Relaxed structures from a DFT study of Ni(cyclo[C(CHCH3)CHCHCHCH]) adsorbed on Al/Ni-terminated NiAl(110)

They can include metastable forms and reference structures, such as a clean host or a free molecule. Learned potentials proposed many of the starting structures, and made any amorphous part.

A slab (Al32C7H8Ni33), relaxed in rev-vdW-DF2 with the first 32 atoms held:
80
Lattice="9.9787 0 0 -3.3262 9.408 0 0 0 22.5" pbc="T T F"
Ni 0 0 6
Al 2.495 0 6
Ni 4.989 0 6
Al 7.484 0 6
Al -0.832 2.352 6
Ni 1.663 2.352 6
Al 4.158 2.352 6
Ni 6.652 2.352 6
Ni -1.663 4.704 6
Al 0.832 4.704 6
Ni 3.326 4.704 6
Al 5.821 4.704 6
Al -2.495 7.056 6
Ni 0 7.056 6
Al 2.495 7.056 6
Ni 4.989 7.056 6
Al 0.832 1.176 8.037
Ni 3.326 1.176 8.037
Al 5.821 1.176 8.037
Ni 8.316 1.176 8.037
Ni 0 3.528 8.037
Al 2.495 3.528 8.037
Ni 4.989 3.528 8.037
Al 7.484 3.528 8.037
Al -0.832 5.88 8.037
Ni 1.663 5.88 8.037
Al 4.158 5.88 8.037
Ni 6.653 5.88 8.037
Ni -1.663 8.232 8.037
Al 0.832 8.232 8.037
Ni 3.326 8.232 8.037
Al 5.821 8.232 8.037
Ni 0.037 0.004 10.01
Al 7.52 0.034 9.989
Ni 1.664 2.337 10.018
Al -0.831 2.357 10.025
Al 0.816 4.686 10.03
Ni 3.319 4.714 10.049
Al 5.802 4.707 10.047
Ni 8.29 4.698 10.022
Ni 4.979 7.04 10.04
Ni -0.001 7.053 10.046
Al -0.808 9.396 10.039
Ni 5.016 0.023 10.097
Ni 6.634 2.349 10.067
Al 4.162 2.354 10.07
Al 2.484 7.047 10.128
Al 7.477 7.05 10.054
Ni 8.341 1.216 11.938
Ni 3.482 8.417 11.905
Ni 3.325 1.148 11.956
Ni -0.036 3.487 11.965
Ni 4.978 3.568 11.979
Ni 1.524 5.693 12.034
Ni 6.598 5.87 11.978
Ni -1.646 8.234 11.96
Al 5.867 8.25 12.134
Al 0.839 1.167 12.165
Al 2.489 3.48 12.155
Al 7.466 3.534 12.158
Al -0.893 5.862 12.156
Al 0.85 8.187 12.173
Al 4.075 5.934 12.261
Al 5.812 1.188 12.582
Ni 2.486 7.208 13.662
C 5.794 0.983 14.68
H 6.785 1.388 14.95
H 3.682 1.495 14.974
C 2.433 8.952 15.011
H 4.785 2.871 15.073
H 0.23 8.462 15.085
C 1.261 8.119 15.156
H 4.603 8.414 15.227
C 4.679 1.804 15.329
C 3.564 8.091 15.251
C 1.671 6.798 15.531
C 3.099 6.783 15.6
H 1.009 5.962 15.743
H 3.72 5.939 15.889
H 4.692 1.707 16.43

A slab (Al32C7H8Ni33), relaxed in rev-vdW-DF2 with the first 32 atoms held:
80
Lattice="9.9787 0 0 -3.3262 9.408 0 0 0 22.5" pbc="T T F"
Ni 0 0 6
Al 2.495 0 6
Ni 4.989 0 6
Al 7.484 0 6
Al -0.832 2.352 6
Ni 1.663 2.352 6
Al 4.158 2.352 6
Ni 6.652 2.352 6
Ni -1.663 4.704 6
Al 0.832 4.704 6
Ni 3.326 4.704 6
Al 5.821 4.704 6
Al -2.495 7.056 6
Ni 0 7.056 6
Al 2.495 7.056 6
Ni 4.989 7.056 6
Al 0.832 1.176 8.037
Ni 3.326 1.176 8.037
Al 5.821 1.176 8.037
Ni 8.316 1.176 8.037
Ni 0 3.528 8.037
Al 2.495 3.528 8.037
Ni 4.989 3.528 8.037
Al 7.484 3.528 8.037
Al -0.832 5.88 8.037
Ni 1.663 5.88 8.037
Al 4.158 5.88 8.037
Ni 6.653 5.88 8.037
Ni -1.663 8.232 8.037
Al 0.832 8.232 8.037
Ni 3.326 8.232 8.037
Al 5.821 8.232 8.037
Al 7.487 0.004 10.025
Ni 6.627 2.345 10.021
Al 9.132 2.334 10.028
Ni 1.656 2.36 10.049
Al 4.139 2.354 10.047
Ni -1.662 4.7 10.045
Ni 3.317 4.689 10.042
Al -2.47 7.045 10.04
Al 2.531 7.089 9.988
Ni 5.027 7.059 10.012
Ni 6.655 9.394 10.017
Al 2.499 0.001 10.07
Al 0.823 4.695 10.131
Al 5.815 4.697 10.054
Ni 0.028 7.079 10.099
Ni 1.645 9.404 10.064
Ni 1.826 6.071 11.91
Ni 3.355 8.267 11.936
Ni 8.284 1.133 11.963
Ni 3.318 1.21 11.979
Ni -0.137 3.335 12.034
Ni 4.938 3.517 11.977
Ni 6.673 5.88 11.961
Ni -1.658 8.201 11.959
Al 4.209 5.896 12.139
Al 0.831 1.124 12.159
Al 5.806 1.179 12.151
Al 7.425 3.506 12.155
Al -0.81 5.83 12.168
Al 5.832 8.221 12.164
Al 2.416 3.579 12.261
Al 0.824 8.243 12.588
Ni 0.829 4.851 13.657
C 0.743 8.035 14.691
H -0.236 8.472 14.946
H -1.459 6.087 15.05
C 0.736 6.595 15.012
H 2.867 8.522 14.959
C -0.427 5.746 15.132
H 5.097 0.49 15.152
C 1.875 5.748 15.265
H 2.912 6.074 15.257
C 1.879 8.819 15.347
C -0.008 4.429 15.511
C 1.419 4.433 15.602
H -0.663 3.585 15.711
H 2.046 3.596 15.898
H 1.891 8.674 16.442

A slab (Al32C7H8Ni33), relaxed in rev-vdW-DF2 with the first 32 atoms held:
80
Lattice="9.9787 0 0 -3.3262 9.408 0 0 0 22.5" pbc="T T F"
Ni 0 0 6
Al 2.495 0 6
Ni 4.989 0 6
Al 7.484 0 6
Al -0.832 2.352 6
Ni 1.663 2.352 6
Al 4.158 2.352 6
Ni 6.652 2.352 6
Ni -1.663 4.704 6
Al 0.832 4.704 6
Ni 3.326 4.704 6
Al 5.821 4.704 6
Al -2.495 7.056 6
Ni 0 7.056 6
Al 2.495 7.056 6
Ni 4.989 7.056 6
Al 0.832 1.176 8.037
Ni 3.326 1.176 8.037
Al 5.821 1.176 8.037
Ni 8.316 1.176 8.037
Ni 0 3.528 8.037
Al 2.495 3.528 8.037
Ni 4.989 3.528 8.037
Al 7.484 3.528 8.037
Al -0.832 5.88 8.037
Ni 1.663 5.88 8.037
Al 4.158 5.88 8.037
Ni 6.653 5.88 8.037
Ni -1.663 8.232 8.037
Al 0.832 8.232 8.037
Ni 3.326 8.232 8.037
Al 5.821 8.232 8.037
Al 2.51 0.016 10.04
Ni 5.012 0.003 10.023
Ni 6.657 2.33 10.023
Ni 1.662 2.369 10.024
Al 4.16 2.35 10.042
Ni 3.308 4.698 10.021
Al 5.809 4.682 10.038
Ni 8.312 4.708 10.043
Ni -0.003 7.058 10.044
Al -0.829 2.35 10.06
Al 0.819 4.712 10.057
Ni 5.006 7.049 10.054
Al -2.49 7.055 10.101
Al 2.499 7.054 10.059
Ni -3.316 9.399 10.053
Al 4.175 9.396 10.059
Ni 3.354 1.207 11.976
Ni 8.329 1.159 11.986
Ni -0.006 3.549 11.987
Ni 4.969 3.491 11.975
Ni 6.582 5.769 12
Ni 1.642 5.878 11.986
Ni 3.347 8.225 11.986
Ni -1.576 8.332 12.01
Al 7.483 3.495 12.144
Al 4.131 5.859 12.144
Al 0.864 8.246 12.142
Al 0.841 1.207 12.151
Al 5.837 1.165 12.17
Al 2.488 3.532 12.167
Al -0.873 5.904 12.196
Al 5.848 8.214 12.201
Ni 7.396 7.114 13.79
H 1.517 5.773 14.681
H 6.781 4.814 15.457
C 7.095 5.856 15.489
H 5.163 6.966 15.511
C 6.251 6.978 15.519
C -1.55 7.768 15.547
H -0.555 4.41 15.564
C -0.384 5.491 15.616
C -1.495 6.305 15.593
C 7.081 8.167 15.551
H -0.692 8.436 15.56
H 6.716 9.192 15.569
C 1.022 5.951 15.663
H 1.117 7.021 15.888
H 1.605 5.375 16.402

A slab (Al32C7H8Ni33), relaxed in rev-vdW-DF2 with the first 32 atoms held:
80
Lattice="9.9787 0 0 -3.3262 9.408 0 0 0 22.5" pbc="T T F"
Ni 0 0 6
Al 2.495 0 6
Ni 4.989 0 6
Al 7.484 0 6
Al -0.832 2.352 6
Ni 1.663 2.352 6
Al 4.158 2.352 6
Ni 6.652 2.352 6
Ni -1.663 4.704 6
Al 0.832 4.704 6
Ni 3.326 4.704 6
Al 5.821 4.704 6
Al -2.495 7.056 6
Ni 0 7.056 6
Al 2.495 7.056 6
Ni 4.989 7.056 6
Al 0.832 1.176 8.037
Ni 3.326 1.176 8.037
Al 5.821 1.176 8.037
Ni 8.316 1.176 8.037
Ni 0 3.528 8.037
Al 2.495 3.528 8.037
Ni 4.989 3.528 8.037
Al 7.484 3.528 8.037
Al -0.832 5.88 8.037
Ni 1.663 5.88 8.037
Al 4.158 5.88 8.037
Ni 6.653 5.88 8.037
Ni -1.663 8.232 8.037
Al 0.832 8.232 8.037
Ni 3.326 8.232 8.037
Al 5.821 8.232 8.037
Ni 6.661 2.338 10.022
Ni -1.637 4.728 10.028
Ni 0.014 7.046 10.015
Al 2.504 7.033 10.03
Ni 4.995 7.044 10.03
Al -2.493 7.085 10.027
Al -0.847 9.401 10.04
Ni 1.651 9.391 10.044
Ni 9.937 0.031 10.057
Al 4.173 2.339 10.076
Al -0.813 2.383 10.111
Ni 1.663 2.361 10.051
Al 0.84 4.681 10.101
Ni 3.351 4.676 10.059
Al 5.823 4.696 10.073
Al 4.143 9.397 10.066
Ni 6.7 5.966 11.947
Ni 3.273 1.126 11.973
Ni 8.271 1.163 12.005
Al 7.53 3.649 12.025
Ni 1.723 5.898 11.976
Ni 3.307 8.141 11.964
Ni -1.671 8.238 11.987
Al 0.819 1.157 12.126
Al 2.546 3.512 12.14
Ni 5.042 3.458 12.064
Al -0.8 5.92 12.118
Al 5.745 1.049 12.181
Al 4.21 5.843 12.167
Al 0.813 8.199 12.17
Al 5.803 8.238 12.158
Ni 0.056 3.553 12.274
Ni 6.836 2.345 13.74
C -0.123 3.564 14.387
H 0.639 2.803 14.616
H 1.264 5.217 14.729
H -0.435 5.701 14.82
C 8.545 3.059 14.85
H 8.9 0.839 15.053
C 0.267 4.882 15.052
H 7.264 4.904 15.05
C 8.216 1.679 15.158
C 7.37 3.828 15.168
C 6.899 1.622 15.704
C 6.365 2.949 15.685
H 5.376 3.247 16.022
H 6.393 0.729 16.061
H 0.273 4.77 16.153

A slab (Al32C7H8Ni33), relaxed in rev-vdW-DF2 with the first 32 atoms held:
80
Lattice="9.9787 0 0 -3.3262 9.408 0 0 0 22.5" pbc="T T F"
Ni 0 0 6
Al 2.495 0 6
Ni 4.989 0 6
Al 7.484 0 6
Al -0.832 2.352 6
Ni 1.663 2.352 6
Al 4.158 2.352 6
Ni 6.652 2.352 6
Ni -1.663 4.704 6
Al 0.832 4.704 6
Ni 3.326 4.704 6
Al 5.821 4.704 6
Al -2.495 7.056 6
Ni 0 7.056 6
Al 2.495 7.056 6
Ni 4.989 7.056 6
Al 0.832 1.176 8.037
Ni 3.326 1.176 8.037
Al 5.821 1.176 8.037
Ni 8.316 1.176 8.037
Ni 0 3.528 8.037
Al 2.495 3.528 8.037
Ni 4.989 3.528 8.037
Al 7.484 3.528 8.037
Al -0.832 5.88 8.037
Ni 1.663 5.88 8.037
Al 4.158 5.88 8.037
Ni 6.653 5.88 8.037
Ni -1.663 8.232 8.037
Al 0.832 8.232 8.037
Ni 3.326 8.232 8.037
Al 5.821 8.232 8.037
Ni 4.992 0.009 10.037
Ni 9.964 0.007 10.042
Ni 1.689 2.356 10.029
Ni 6.643 2.356 10.036
Al 0.834 4.709 10.036
Ni 3.317 4.714 9.992
Ni 8.308 4.699 10.031
Ni 4.993 7.029 10.033
Al -2.49 7.063 10.034
Ni -0.003 7.06 10.023
Al 2.492 7.054 10.038
Al -0.837 9.402 10.036
Al -0.826 2.35 10.062
Al 4.188 2.386 10.148
Al 5.796 4.664 10.149
Al 4.158 9.401 10.066
Ni 3.269 1.098 11.967
Ni 8.356 1.144 12.001
Ni 0.073 3.555 11.961
Ni 1.682 5.869 11.957
Ni 6.712 5.96 11.962
Ni -1.662 8.23 11.98
Ni 3.321 8.155 11.974
Al 5.769 1.088 12.124
Al 2.541 3.52 12.112
Al 7.556 3.599 12.106
Al 4.178 5.841 12.131
Al 0.83 1.173 12.161
Al -0.796 5.895 12.163
Al 0.825 8.196 12.168
Al 5.821 8.23 12.167
Ni 4.99 3.535 12.513
Ni 6.97 2.135 13.784
C 4.546 3.996 14.532
H 2.394 4.317 14.712
H 4.774 5.063 14.673
H 2.883 2.614 14.893
C 5.647 3.176 15.016
C 3.181 3.653 15.107
H 7.363 4.638 15.141
H 4.737 1.117 15.264
C 5.613 1.758 15.333
C 7.009 3.616 15.263
C 7.768 2.508 15.721
C 6.906 1.361 15.764
H 8.821 2.525 15.991
H 7.195 0.358 16.068
H 3.192 3.775 16.207
